Relaxed structures: Pm-3m TlBr(110) on Fd-3m Ge(110)

1 cell of TlBr(110) on 1 of Ge(110), with [001] along [1-10]; the film is strained by +1.2% and +1.2% in the plane and −0.9% along its normal. The learned potential PET-MAD placed the film on the substrate, for up to three pairs of terminations. DFT then relaxed up to 6 Å on each side of the interface, with the rest of the substrate held and the rest of the film rigid, and the same atoms of each slab alone.

The interface (7 Br, 22 Ge, 2 H and 7 Tl atoms), relaxed in r2SCAN+rVV10:
38
Lattice="4.0008 0 0 0 5.658 0 0 0 56" pbc="T T F"
H 0.011 1.942 7.585
H 2.002 5.136 7.581
Ge 0.004 2.852 8.827
Ge 2.004 4.229 8.827
Ge 2.004 0.001 10.798
Ge 0.004 1.418 10.798
Ge 0.002 2.829 12.801
Ge 2.003 4.246 12.8
Ge 2 0 14.801
Ge 0 1.415 14.801
Ge 0 2.829 16.802
Ge 2 4.244 16.802
Ge 2 0 18.802
Ge 0 1.415 18.802
Ge 0 2.829 20.802
Ge 2 4.244 20.802
Ge 2 0 22.803
Ge 0 1.415 22.803
Ge 3.998 2.831 24.809
Ge 1.997 4.247 24.809
Ge 3.995 1.383 26.801
Ge 1.995 5.636 26.825
Ge 3.994 3.041 28.596
Ge 1.994 4.407 28.95
Br 3.98 1.969 30.946
Tl 1.97 5.242 31.738
Tl 1.934 1.567 34.535
Br 3.945 4.199 34.52
Br 3.937 1.439 37.214
Tl 1.937 4.268 37.214
Tl 1.937 1.439 39.983
Br 3.937 4.268 39.983
Br 3.937 1.439 42.753
Tl 1.937 4.268 42.753
Tl 1.934 1.439 45.608
Br 3.929 4.274 45.609
Br 3.923 1.45 48.325
Tl 1.925 4.258 48.323

The strained slab of Pm-3m TlBr(110) alone (7 Br and 7 Tl atoms), relaxed in r2SCAN+rVV10:
14
Lattice="4.0008 0 0 0 5.658 0 0 0 30.24" pbc="T T F"
Br 3.917 1.5 6.84
Tl 1.914 4.238 6.872
Tl 1.922 1.448 9.517
Br 3.919 4.3 9.512
Br 3.927 1.458 12.348
Tl 1.927 4.287 12.348
Tl 1.927 1.458 15.117
Br 3.927 4.287 15.117
Br 3.927 1.458 17.886
Tl 1.927 4.287 17.886
Tl 1.924 1.458 20.741
Br 3.92 4.293 20.742
Br 3.913 1.468 23.458
Tl 1.916 4.277 23.456
